Relaxed structures from a DFT study of the etch step (*N)3Si(NH2) + HF(g) + NH3(g) → (*N)3SiF + NH3(g) + NH3(g) (HF replacing NH2, with NH3 as the proton's relay) on β-Si3N4(10-10) with 4.5 NH2 and 4.5 NH per nm²

They can include metastable forms, forms that only their symmetry keeps from distorting, and reference structures, such as a clean host or a free molecule. Many lattices were held, and may come from another functional. Learned potentials proposed many of the starting structures, and made any amorphous part.

A slab (1 F, 34 H, 55 N and 36 Si atoms), relaxed in r2SCAN+rVV10 with the first 48 atoms held:
126
Lattice="11.5584 0 0 -1.5723 11.451 0 0 0 25" pbc="T T F"
H 10.957 0.417 6
H 8.768 2.325 6
H 6.58 4.234 6
H 4.391 6.142 6
H 2.203 8.051 6
H 0.014 9.96 6
H 4.838 0.961 7.159
H 2.649 2.869 7.159
H 0.461 4.778 7.159
H 9.831 6.686 7.159
H 7.642 8.595 7.159
H 5.454 10.504 7.159
Si 10.872 0.317 7.477
Si 8.683 2.225 7.477
Si 6.495 4.134 7.477
Si 4.306 6.042 7.477
Si 2.118 7.951 7.477
Si -0.071 9.859 7.477
N 5.232 0.477 7.955
N 9.247 0.663 7.975
N 3.044 2.386 7.955
N 7.058 2.571 7.975
N 0.855 4.294 7.955
N 4.87 4.48 7.975
N 10.225 6.203 7.955
N 2.681 6.388 7.975
N 8.037 8.111 7.955
N 0.493 8.297 7.975
N 5.848 10.02 7.955
N 9.863 10.205 7.975
N 0.355 1.511 8.179
N 9.725 3.42 8.179
N 7.536 5.328 8.179
N 5.348 7.237 8.179
N 3.159 9.145 8.179
N 0.971 11.054 8.179
Si 1.998 1.187 8.629
Si -0.191 3.095 8.629
Si 9.18 5.003 8.629
Si 6.991 6.912 8.629
Si 4.803 8.82 8.629
Si 2.614 10.729 8.629
Si 6.138 1.516 8.997
Si 3.95 3.425 8.997
Si 1.761 5.333 8.997
Si -0.427 7.242 8.997
Si 8.943 9.15 8.997
Si 6.754 11.059 8.997
N 7.244 0.589 9.936
N 5.066 2.513 9.936
N 2.876 4.416 9.946
N 10.06 8.238 9.95
N 7.865 10.136 9.941
N 0.689 6.328 9.95
N 2.112 1.276 10.361
N -0.075 3.181 10.361
N 9.299 5.084 10.361
N 7.113 6.993 10.358
N 4.923 8.903 10.356
N 2.731 10.813 10.36
Si 3.228 0.357 11.307
Si 1.037 2.259 11.313
Si 10.413 4.166 11.318
Si 8.229 6.074 11.314
Si 6.041 7.982 11.307
Si 3.85 9.883 11.304
Si 7.374 0.717 11.654
Si 5.185 2.631 11.661
Si 3.006 4.535 11.672
Si 0.813 6.453 11.681
Si 10.185 8.362 11.681
Si 7.988 10.261 11.665
N 9.005 0.388 12.11
N 6.822 2.289 12.115
N 4.642 4.198 12.149
N 2.45 6.104 12.157
N 0.264 8.029 12.17
N 9.619 9.939 12.154
N 4.175 1.394 12.33
N 1.98 3.309 12.299
N -0.227 5.235 12.306
N 9.14 7.147 12.302
N 6.942 9.059 12.295
N 4.741 10.973 12.293
N 0.131 1.238 12.384
N 9.513 3.14 12.399
N 7.33 5.039 12.382
N 5.134 6.951 12.363
N 2.949 8.857 12.367
N 0.748 10.773 12.359
H 4.828 0.757 12.798
Si 10.047 1.549 12.844
Si 7.861 3.46 12.845
Si 3.499 7.295 12.845
Si 5.688 5.391 12.855
Si 1.327 9.223 12.869
Si -0.874 11.112 12.851
H 2.325 2.871 13.145
H 0.113 4.805 13.157
H 9.477 6.719 13.155
H 7.24 8.664 13.178
H 5.027 10.627 13.203
N 9.88 1.212 14.527
N 7.57 3.259 14.532
H 4.121 1.001 14.635
N 5.479 5.301 14.572
N 3.307 7.198 14.562
N 1.351 9.235 14.597
N -0.917 10.902 14.568
H 8.965 0.887 14.823
H 7.374 2.307 14.832
H 5.96 4.473 14.928
H 3.625 6.299 14.919
H 9.736 11.2 14.929
H 1.742 8.371 14.969
H 0.43 9.426 14.987
H -0.205 11.443 15.05
F 6.946 0.396 15.131
H 5.86 6.107 15.057
H 3.823 7.917 15.063
H 2.475 10.87 15.109
H 5.868 0.343 15.208
H 10.243 1.877 15.196
H 8.206 3.702 15.182
N 4.502 0.331 15.304
H 4.23 0.627 16.236

A slab (1 F, 34 H, 55 N and 36 Si atoms), relaxed in r2SCAN+rVV10 with the first 48 atoms held:
126
Lattice="11.5584 0 0 -1.5723 11.451 0 0 0 25" pbc="T T F"
H 10.957 0.417 6
H 8.768 2.325 6
H 6.58 4.234 6
H 4.391 6.142 6
H 2.203 8.051 6
H 0.014 9.96 6
H 4.838 0.961 7.159
H 2.649 2.869 7.159
H 0.461 4.778 7.159
H 9.831 6.686 7.159
H 7.642 8.595 7.159
H 5.454 10.504 7.159
Si 10.872 0.317 7.477
Si 8.683 2.225 7.477
Si 6.495 4.134 7.477
Si 4.306 6.042 7.477
Si 2.118 7.951 7.477
Si -0.071 9.859 7.477
N 5.232 0.477 7.955
N 9.247 0.663 7.975
N 3.044 2.386 7.955
N 7.058 2.571 7.975
N 0.855 4.294 7.955
N 4.87 4.48 7.975
N 10.225 6.203 7.955
N 2.681 6.388 7.975
N 8.037 8.111 7.955
N 0.493 8.297 7.975
N 5.848 10.02 7.955
N 9.863 10.205 7.975
N 0.355 1.511 8.179
N 9.725 3.42 8.179
N 7.536 5.328 8.179
N 5.348 7.237 8.179
N 3.159 9.145 8.179
N 0.971 11.054 8.179
Si 1.998 1.187 8.629
Si -0.191 3.095 8.629
Si 9.18 5.003 8.629
Si 6.991 6.912 8.629
Si 4.803 8.82 8.629
Si 2.614 10.729 8.629
Si 6.138 1.516 8.997
Si 3.95 3.425 8.997
Si 1.761 5.333 8.997
Si -0.427 7.242 8.997
Si 8.943 9.15 8.997
Si 6.754 11.059 8.997
N 7.252 0.583 9.93
N 5.053 2.501 9.932
N 2.878 4.422 9.944
N 0.692 6.332 9.946
N 10.061 8.235 9.946
N 7.874 10.137 9.942
N 2.117 1.283 10.363
N -0.076 3.187 10.366
N 9.296 5.095 10.364
N 7.108 7.008 10.364
N 4.915 8.92 10.36
N 2.718 10.814 10.358
Si 3.268 0.398 11.314
Si 1.059 2.285 11.316
Si 10.416 4.184 11.326
Si 8.233 6.089 11.323
Si 6.052 8.014 11.314
Si 3.882 9.943 11.314
Si 7.387 0.742 11.649
Si 5.206 2.647 11.651
Si 3.024 4.556 11.666
Si 0.826 6.455 11.668
Si 10.185 8.378 11.666
Si 8.005 10.295 11.663
N 6.857 2.336 12.038
N 9.035 0.427 12.115
N 4.668 4.234 12.123
N 2.471 6.138 12.14
N 0.277 8.047 12.143
N 9.652 9.967 12.13
N 4.163 1.459 12.306
N 1.976 3.355 12.31
N -0.204 5.249 12.301
N 9.168 7.16 12.277
N 6.974 9.084 12.279
N 4.784 10.998 12.295
N 0.167 1.264 12.407
N 9.529 3.174 12.43
N 7.351 5.075 12.429
N 5.154 6.995 12.405
N 2.97 8.904 12.39
N 0.785 10.813 12.392
Si 3.512 7.324 12.842
Si 1.338 9.242 12.753
Si -0.857 11.134 12.843
Si 10.079 1.583 12.857
Si 7.862 3.465 12.857
Si 5.698 5.412 12.861
H 2.368 2.883 13.117
H 4.481 1.155 13.238
H 0.132 4.813 13.151
H 6.698 9.16 13.248
H 9.236 6.929 13.258
H 4.484 11.224 13.253
N 7.526 3.086 14.485
F 5.696 0.95 14.612
N 9.989 1.264 14.561
N 5.419 5.288 14.569
N 3.257 7.24 14.566
N 1.208 9.081 14.563
N -0.9 10.855 14.563
H 6.874 2.31 14.679
H 1.565 8.147 14.828
H 0.231 9.271 14.833
H 9.036 1.346 14.902
H 5.691 4.37 14.913
H 3.607 6.349 14.921
H 9.732 11.088 14.922
H 10.569 1.876 15.128
H 5.935 5.975 15.111
H 3.774 7.966 15.057
H 1.801 9.787 15.128
H -0.239 11.448 15.06
H 7.96 3.499 15.295
H 4.847 0.029 15.587
N 2.675 10.832 16.162
H 3.295 10.342 16.8
H 2.089 11.417 16.751

A slab (1 F, 34 H, 55 N and 36 Si atoms), relaxed in r2SCAN+rVV10 with the first 48 atoms held:
126
Lattice="11.5584 0 0 -1.5723 11.451 0 0 0 25" pbc="T T F"
H 10.957 0.417 6
H 8.768 2.325 6
H 6.58 4.234 6
H 4.391 6.142 6
H 2.203 8.051 6
H 0.014 9.96 6
H 4.838 0.961 7.159
H 2.649 2.869 7.159
H 0.461 4.778 7.159
H 9.831 6.686 7.159
H 7.642 8.595 7.159
H 5.454 10.504 7.159
Si 10.872 0.317 7.477
Si 8.683 2.225 7.477
Si 6.495 4.134 7.477
Si 4.306 6.042 7.477
Si 2.118 7.951 7.477
Si -0.071 9.859 7.477
N 5.232 0.477 7.955
N 9.247 0.663 7.975
N 3.044 2.386 7.955
N 7.058 2.571 7.975
N 0.855 4.294 7.955
N 4.87 4.48 7.975
N 10.225 6.203 7.955
N 2.681 6.388 7.975
N 8.037 8.111 7.955
N 0.493 8.297 7.975
N 5.848 10.02 7.955
N 9.863 10.205 7.975
N 0.355 1.511 8.179
N 9.725 3.42 8.179
N 7.536 5.328 8.179
N 5.348 7.237 8.179
N 3.159 9.145 8.179
N 0.971 11.054 8.179
Si 1.998 1.187 8.629
Si -0.191 3.095 8.629
Si 9.18 5.003 8.629
Si 6.991 6.912 8.629
Si 4.803 8.82 8.629
Si 2.614 10.729 8.629
Si 6.138 1.516 8.997
Si 3.95 3.425 8.997
Si 1.761 5.333 8.997
Si -0.427 7.242 8.997
Si 8.943 9.15 8.997
Si 6.754 11.059 8.997
N 7.251 0.587 9.947
N 5.06 2.504 9.948
N 7.873 10.139 9.95
N 2.876 4.417 9.952
N 0.691 6.333 9.955
N 10.063 8.237 9.955
N 2.117 1.294 10.346
N 4.927 8.92 10.346
N 2.724 10.819 10.342
N -0.081 3.188 10.356
N 9.293 5.091 10.358
N 7.111 7.005 10.358
Si 3.243 0.379 11.283
Si 1.044 2.271 11.301
Si 10.406 4.172 11.313
Si 8.224 6.078 11.314
Si 6.042 7.998 11.303
Si 3.866 9.917 11.286
Si 7.36 0.702 11.679
Si 5.175 2.613 11.678
Si 3.001 4.527 11.683
Si 0.808 6.436 11.686
Si 10.17 8.359 11.686
Si 7.988 10.272 11.678
N 6.812 2.28 12.139
N 9.004 0.396 12.155
N 4.641 4.197 12.161
N 2.445 6.1 12.169
N 0.252 8.017 12.196
N 9.622 9.936 12.167
N 4.132 1.417 12.305
N 1.946 3.329 12.308
N -0.234 5.229 12.309
N 9.149 7.135 12.29
N 2.939 8.854 12.296
N 6.955 9.058 12.277
N 0.74 10.776 12.293
N 4.75 10.955 12.301
N 0.138 1.234 12.351
N 9.501 3.142 12.382
N 7.324 5.042 12.384
N 5.128 6.966 12.359
Si 1.332 9.238 12.728
Si 10.072 1.566 12.84
Si 7.856 3.457 12.83
Si 5.68 5.4 12.848
Si 3.492 7.309 12.816
Si -0.868 11.121 12.824
H 0.121 4.778 13.144
H 4.354 0.995 13.212
H 2.231 2.892 13.177
H 9.337 6.812 13.228
H 6.761 9.053 13.268
H 4.374 11.043 13.253
N 7.587 3.218 14.521
N 3.279 7.288 14.543
N 1.401 9.335 14.528
N -0.826 10.932 14.549
N 10.059 1.315 14.552
N 5.46 5.339 14.568
F 3.117 11.211 14.633
H 2.149 10.125 14.693
H 7.117 2.378 14.825
H 3.57 6.395 14.935
H 1.736 8.453 14.931
H 0.485 9.671 14.882
H 9.799 11.013 14.943
H 1.304 0.242 14.955
H 9.167 1.458 15.005
H 5.902 4.509 14.956
H 5.861 6.142 15.044
H 3.833 8.007 15.004
H 10.776 1.816 15.065
H 3.233 2.672 15.179
H 8.18 3.607 15.239
H 3.566 1.073 15.264
N 2.85 1.78 15.485
H 2.804 1.84 16.498

A slab (1 F, 34 H, 55 N and 36 Si atoms), relaxed in r2SCAN+rVV10 with the first 48 atoms held:
126
Lattice="11.5584 0 0 -1.5723 11.451 0 0 0 25" pbc="T T F"
H 10.957 0.417 6
H 8.768 2.325 6
H 6.58 4.234 6
H 4.391 6.142 6
H 2.203 8.051 6
H 0.014 9.96 6
H 4.838 0.961 7.159
H 2.649 2.869 7.159
H 0.461 4.778 7.159
H 9.831 6.686 7.159
H 7.642 8.595 7.159
H 5.454 10.504 7.159
Si 10.872 0.317 7.477
Si 8.683 2.225 7.477
Si 6.495 4.134 7.477
Si 4.306 6.042 7.477
Si 2.118 7.951 7.477
Si -0.071 9.859 7.477
N 5.232 0.477 7.955
N 9.247 0.663 7.975
N 3.044 2.386 7.955
N 7.058 2.571 7.975
N 0.855 4.294 7.955
N 4.87 4.48 7.975
N 10.225 6.203 7.955
N 2.681 6.388 7.975
N 8.037 8.111 7.955
N 0.493 8.297 7.975
N 5.848 10.02 7.955
N 9.863 10.205 7.975
N 0.355 1.511 8.179
N 9.725 3.42 8.179
N 7.536 5.328 8.179
N 5.348 7.237 8.179
N 3.159 9.145 8.179
N 0.971 11.054 8.179
Si 1.998 1.187 8.629
Si -0.191 3.095 8.629
Si 9.18 5.003 8.629
Si 6.991 6.912 8.629
Si 4.803 8.82 8.629
Si 2.614 10.729 8.629
Si 6.138 1.516 8.997
Si 3.95 3.425 8.997
Si 1.761 5.333 8.997
Si -0.427 7.242 8.997
Si 8.943 9.15 8.997
Si 6.754 11.059 8.997
N 7.249 0.595 9.941
N 5.061 2.506 9.943
N 0.691 6.327 9.948
N 10.059 8.239 9.947
N 2.873 4.41 9.952
N 7.866 10.143 9.951
N 2.112 1.273 10.354
N -0.076 3.182 10.36
N 9.3 5.089 10.36
N 7.113 6.993 10.359
N 4.93 8.905 10.35
N 2.733 10.816 10.35
Si 3.207 0.325 11.3
Si 1.029 2.243 11.3
Si 10.412 4.17 11.313
Si 8.225 6.072 11.31
Si 6.024 7.968 11.303
Si 3.83 9.866 11.292
Si 7.35 0.689 11.663
Si 5.157 2.592 11.67
Si 2.981 4.506 11.684
Si 0.806 6.473 11.681
Si 10.208 8.353 11.68
Si 7.962 10.238 11.683
N 6.791 2.257 12.141
N 8.974 0.365 12.167
N 4.617 4.159 12.171
N 2.425 6.061 12.183
N 0.282 8.048 12.165
N 9.583 9.903 12.183
N 0.111 1.205 12.34
N 4.125 1.378 12.313
N 1.931 3.297 12.315
N -0.239 5.236 12.325
N 5.108 6.915 12.327
N 9.149 7.128 12.314
N 2.918 8.788 12.272
N 6.93 9.019 12.322
N 0.692 10.73 12.296
N 4.738 10.931 12.293
N 9.49 3.12 12.358
N 7.311 5.019 12.357
Si 10.051 1.543 12.825
Si 7.847 3.442 12.804
Si 5.666 5.368 12.833
Si 3.477 7.275 12.807
Si -0.893 11.087 12.81
H 0.252 4.703 13.038
H 9.605 6.595 13.049
Si 1.411 9.297 12.997
H 4.568 0.836 13.05
H 2.282 2.827 13.142
H 7.386 8.509 13.072
H 5.06 10.498 13.149
F 2.295 10.275 14.173
N 10.044 1.306 14.544
N 7.594 3.236 14.509
N 3.265 7.317 14.531
H 0.23 7.732 14.503
N -0.858 10.9 14.55
N 5.466 5.338 14.557
N 0.68 8.632 14.629
H 7.193 2.366 14.826
H 3.523 2.201 14.934
H -0.028 9.388 14.865
H 9.774 11.058 14.939
H 1.335 0.152 14.963
H 3.496 0.575 15.044
H 9.151 1.431 14.997
H 10.743 1.842 15.047
H 5.943 4.534 14.959
H 5.844 6.169 15.001
H 3.589 6.468 14.987
H 3.741 8.109 14.955
H 8.24 3.617 15.186
H 1.412 8.556 15.327
N 3.078 1.427 15.419
H 3.351 1.498 16.394

A slab (1 F, 34 H, 55 N and 36 Si atoms), relaxed in r2SCAN+rVV10 with the first 48 atoms held:
126
Lattice="11.5584 0 0 -1.5723 11.451 0 0 0 25" pbc="T T F"
H 10.957 0.417 6
H 8.768 2.325 6
H 6.58 4.234 6
H 4.391 6.142 6
H 2.203 8.051 6
H 0.014 9.96 6
H 4.838 0.961 7.159
H 2.649 2.869 7.159
H 0.461 4.778 7.159
H 9.831 6.686 7.159
H 7.642 8.595 7.159
H 5.454 10.504 7.159
Si 10.872 0.317 7.477
Si 8.683 2.225 7.477
Si 6.495 4.134 7.477
Si 4.306 6.042 7.477
Si 2.118 7.951 7.477
Si -0.071 9.859 7.477
N 5.232 0.477 7.955
N 9.247 0.663 7.975
N 3.044 2.386 7.955
N 7.058 2.571 7.975
N 0.855 4.294 7.955
N 4.87 4.48 7.975
N 10.225 6.203 7.955
N 2.681 6.388 7.975
N 8.037 8.111 7.955
N 0.493 8.297 7.975
N 5.848 10.02 7.955
N 9.863 10.205 7.975
N 0.355 1.511 8.179
N 9.725 3.42 8.179
N 7.536 5.328 8.179
N 5.348 7.237 8.179
N 3.159 9.145 8.179
N 0.971 11.054 8.179
Si 1.998 1.187 8.629
Si -0.191 3.095 8.629
Si 9.18 5.003 8.629
Si 6.991 6.912 8.629
Si 4.803 8.82 8.629
Si 2.614 10.729 8.629
Si 6.138 1.516 8.997
Si 3.95 3.425 8.997
Si 1.761 5.333 8.997
Si -0.427 7.242 8.997
Si 8.943 9.15 8.997
Si 6.754 11.059 8.997
N 7.25 0.595 9.94
N 5.062 2.508 9.941
N 0.691 6.327 9.948
N 10.059 8.238 9.947
N 2.871 4.408 9.953
N 7.865 10.143 9.95
N 2.113 1.276 10.355
N -0.082 3.177 10.358
N 9.298 5.088 10.36
N 7.113 6.993 10.36
N 4.93 8.905 10.351
N 2.734 10.818 10.352
Si 3.205 0.325 11.302
Si 1.027 2.241 11.3
Si 10.41 4.169 11.312
Si 8.225 6.073 11.311
Si 6.024 7.968 11.304
Si 3.828 9.864 11.293
Si 7.353 0.69 11.661
Si 5.157 2.593 11.668
Si 2.983 4.509 11.683
Si 0.807 6.475 11.681
Si 10.209 8.355 11.679
Si 7.963 10.239 11.682
N 6.793 2.258 12.135
N 8.976 0.367 12.165
N 4.618 4.16 12.167
N 2.426 6.063 12.187
N 0.283 8.05 12.164
N 9.583 9.904 12.179
N 0.113 1.207 12.345
N 4.142 1.364 12.322
N 1.933 3.3 12.302
N -0.246 5.242 12.322
N 5.109 6.915 12.33
N 9.146 7.132 12.315
N 2.917 8.789 12.273
N 6.928 9.022 12.323
N 0.691 10.73 12.295
N 4.74 10.931 12.296
N 9.49 3.121 12.361
N 7.312 5.02 12.361
Si 10.052 1.545 12.829
Si 7.846 3.441 12.806
Si 5.665 5.367 12.833
Si 3.478 7.278 12.812
Si -0.893 11.086 12.813
H 4.675 0.766 12.955
H 9.605 6.596 13.045
Si 1.411 9.3 13.01
H 0.217 4.726 13.064
H 7.392 8.509 13.067
H 5.098 10.475 13.127
H 2.149 2.936 13.221
F 2.275 10.26 14.184
H 3.359 1.657 14.323
N 10.05 1.312 14.549
N 7.593 3.224 14.507
N 3.269 7.322 14.535
H 0.204 7.719 14.493
N -0.863 10.89 14.548
N 5.455 5.331 14.556
N 0.662 8.612 14.632
H 7.166 2.368 14.828
H -0.041 9.371 14.868
H 9.769 11.044 14.939
H 1.331 0.142 14.964
H 9.166 1.489 15.006
H 10.778 1.818 15.041
H 5.897 4.507 14.954
H 5.865 6.142 15.01
H 3.616 6.483 14.991
H 3.723 8.129 14.954
H 8.211 3.624 15.198
N 2.996 1.496 15.265
H 1.387 8.525 15.336
H 3.476 0.653 15.57
H 3.317 2.261 15.849

A slab (1 F, 34 H, 55 N and 36 Si atoms), relaxed in r2SCAN+rVV10 with the first 48 atoms held:
126
Lattice="11.5584 0 0 -1.5723 11.451 0 0 0 25" pbc="T T F"
H 10.957 0.417 6
H 8.768 2.325 6
H 6.58 4.234 6
H 4.391 6.142 6
H 2.203 8.051 6
H 0.014 9.96 6
H 4.838 0.961 7.159
H 2.649 2.869 7.159
H 0.461 4.778 7.159
H 9.831 6.686 7.159
H 7.642 8.595 7.159
H 5.454 10.504 7.159
Si 10.872 0.317 7.477
Si 8.683 2.225 7.477
Si 6.495 4.134 7.477
Si 4.306 6.042 7.477
Si 2.118 7.951 7.477
Si -0.071 9.859 7.477
N 5.232 0.477 7.955
N 9.247 0.663 7.975
N 3.044 2.386 7.955
N 7.058 2.571 7.975
N 0.855 4.294 7.955
N 4.87 4.48 7.975
N 10.225 6.203 7.955
N 2.681 6.388 7.975
N 8.037 8.111 7.955
N 0.493 8.297 7.975
N 5.848 10.02 7.955
N 9.863 10.205 7.975
N 0.355 1.511 8.179
N 9.725 3.42 8.179
N 7.536 5.328 8.179
N 5.348 7.237 8.179
N 3.159 9.145 8.179
N 0.971 11.054 8.179
Si 1.998 1.187 8.629
Si -0.191 3.095 8.629
Si 9.18 5.003 8.629
Si 6.991 6.912 8.629
Si 4.803 8.82 8.629
Si 2.614 10.729 8.629
Si 6.138 1.516 8.997
Si 3.95 3.425 8.997
Si 1.761 5.333 8.997
Si -0.427 7.242 8.997
Si 8.943 9.15 8.997
Si 6.754 11.059 8.997
N 7.251 0.596 9.943
N 5.066 2.512 9.937
N 10.058 8.23 9.947
N 7.865 10.141 9.946
N 2.875 4.417 9.95
N 0.69 6.325 9.951
N 2.122 1.281 10.357
N -0.078 3.174 10.359
N 9.295 5.088 10.357
N 7.102 6.986 10.355
N 4.931 8.91 10.354
N 2.741 10.828 10.357
Si 3.236 0.367 11.304
Si 1.042 2.256 11.312
Si 10.413 4.169 11.311
Si 8.229 6.076 11.316
Si 6.043 7.981 11.308
Si 3.858 9.895 11.294
Si 7.383 0.718 11.664
Si 5.179 2.627 11.659
Si 2.999 4.544 11.68
Si 0.822 6.441 11.68
Si 10.161 8.349 11.677
Si 7.99 10.269 11.673
N 6.813 2.286 12.125
N 4.637 4.192 12.149
N 9.62 9.934 12.137
N 9.01 0.399 12.155
N 2.46 6.119 12.173
N 0.25 8.017 12.16
N 4.176 1.393 12.331
N 1.977 3.311 12.29
N -0.22 5.23 12.287
N 9.12 7.151 12.289
N 2.936 8.856 12.319
N 6.928 9.072 12.299
N 4.751 10.967 12.315
N 0.151 1.217 12.373
N 9.507 3.14 12.381
N 7.323 5.038 12.379
N 5.139 6.948 12.366
N 0.758 10.771 12.35
Si 7.866 3.459 12.824
Si 5.681 5.384 12.835
Si 1.32 9.211 12.752
H 4.785 0.776 12.875
Si 10.086 1.567 12.861
Si 3.518 7.321 12.88
Si -0.872 11.088 12.863
H 5.146 10.482 13.114
H 2.203 2.956 13.21
H -0.038 4.904 13.226
H 7.206 8.688 13.195
H 9.208 6.99 13.293
F 1.297 9.105 14.365
N 7.698 3.152 14.519
N 5.43 5.304 14.546
N -0.914 10.787 14.549
H 3.546 1.123 14.551
N 10.069 1.35 14.574
N 3.486 7.403 14.587
H 6.875 2.655 14.826
H 9.228 1.731 14.997
H 10.881 1.738 15.042
H 5.545 4.394 14.967
H -0.546 7.148 14.992
H 2.707 7.866 15.028
H 10.321 8.609 15.001
H 9.751 11.031 14.966
H 5.946 5.985 15.093
H 3.782 6.569 15.075
H -0.157 11.209 15.087
H 7.984 3.844 15.199
N 10.123 7.614 15.15
N 3.357 0.662 15.439
H 2.162 11.172 15.358
H 9.923 7.511 16.141
H 3.894 1.139 16.156

A slab (1 F, 34 H, 55 N and 36 Si atoms), relaxed in r2SCAN+rVV10 with the first 48 atoms held:
126
Lattice="11.5584 0 0 -1.5723 11.451 0 0 0 25" pbc="T T F"
H 10.957 0.417 6
H 8.768 2.325 6
H 6.58 4.234 6
H 4.391 6.142 6
H 2.203 8.051 6
H 0.014 9.96 6
H 4.838 0.961 7.159
H 2.649 2.869 7.159
H 0.461 4.778 7.159
H 9.831 6.686 7.159
H 7.642 8.595 7.159
H 5.454 10.504 7.159
Si 10.872 0.317 7.477
Si 8.683 2.225 7.477
Si 6.495 4.134 7.477
Si 4.306 6.042 7.477
Si 2.118 7.951 7.477
Si -0.071 9.859 7.477
N 5.232 0.477 7.955
N 9.247 0.663 7.975
N 3.044 2.386 7.955
N 7.058 2.571 7.975
N 0.855 4.294 7.955
N 4.87 4.48 7.975
N 10.225 6.203 7.955
N 2.681 6.388 7.975
N 8.037 8.111 7.955
N 0.493 8.297 7.975
N 5.848 10.02 7.955
N 9.863 10.205 7.975
N 0.355 1.511 8.179
N 9.725 3.42 8.179
N 7.536 5.328 8.179
N 5.348 7.237 8.179
N 3.159 9.145 8.179
N 0.971 11.054 8.179
Si 1.998 1.187 8.629
Si -0.191 3.095 8.629
Si 9.18 5.003 8.629
Si 6.991 6.912 8.629
Si 4.803 8.82 8.629
Si 2.614 10.729 8.629
Si 6.138 1.516 8.997
Si 3.95 3.425 8.997
Si 1.761 5.333 8.997
Si -0.427 7.242 8.997
Si 8.943 9.15 8.997
Si 6.754 11.059 8.997
N 7.25 0.599 9.947
N 5.062 2.509 9.947
N 2.875 4.417 9.944
N 0.691 6.331 9.937
N 10.056 8.229 9.947
N 7.865 10.137 9.952
N 7.093 6.983 10.349
N 2.126 1.269 10.358
N -0.061 3.184 10.36
N 9.318 5.107 10.358
N 4.918 8.898 10.357
N 2.736 10.807 10.359
Si 3.237 0.341 11.309
Si 1.047 2.249 11.303
Si 10.416 4.171 11.311
Si 8.221 6.07 11.302
Si 6.033 7.969 11.306
Si 3.851 9.881 11.309
Si 7.366 0.72 11.676
Si 5.181 2.632 11.676
Si 2.999 4.54 11.668
Si 0.804 6.448 11.661
Si 10.162 8.347 11.675
Si 7.977 10.254 11.683
N 2.433 6.11 12.139
N 0.245 8.017 12.14
N 8.997 0.381 12.157
N 6.809 2.292 12.158
N 4.621 4.203 12.16
N 9.611 9.919 12.17
N 4.131 1.42 12.312
N 9.514 3.115 12.343
N 1.952 3.322 12.316
N 7.323 5.023 12.341
N -0.184 5.195 12.331
N 9.138 7.126 12.278
N 6.932 9.043 12.301
N 4.742 10.963 12.307
N 0.149 1.206 12.353
N 5.138 6.934 12.368
N 2.954 8.839 12.372
N 0.764 10.749 12.363
Si 10.079 1.548 12.84
Si 7.892 3.462 12.84
Si 3.514 7.263 12.842
Si 1.325 9.175 12.838
Si -0.865 11.088 12.839
H 0.437 4.573 12.857
Si 5.709 5.365 12.858
H 4.534 0.948 13.114
H 2.405 2.816 13.072
H 7.131 8.708 13.237
H 5.092 10.529 13.152
H 8.878 7.133 13.262
H -0.73 5.974 14.109
N 3.444 7.001 14.549
N 10.041 1.316 14.552
N 7.86 3.225 14.553
N 5.709 5.14 14.563
N 1.232 8.944 14.561
N -0.901 10.862 14.559
H 9.149 1.623 14.939
H 6.936 3.449 14.919
H 2.53 7.196 14.947
H 0.388 9.412 14.91
H 9.725 11.023 14.934
H 10.78 1.804 15.047
H 8.506 3.848 15.033
H 4.816 5.363 14.991
H 6.45 5.665 15.025
N -0.852 6.435 15.024
H -0.24 7.255 15.011
H 1.305 0.031 15.056
F 8.301 6.871 15.111
H 4.147 7.49 15.091
H 2.028 9.326 15.062
H 9.361 6.703 15.151
H -0.502 5.81 15.743
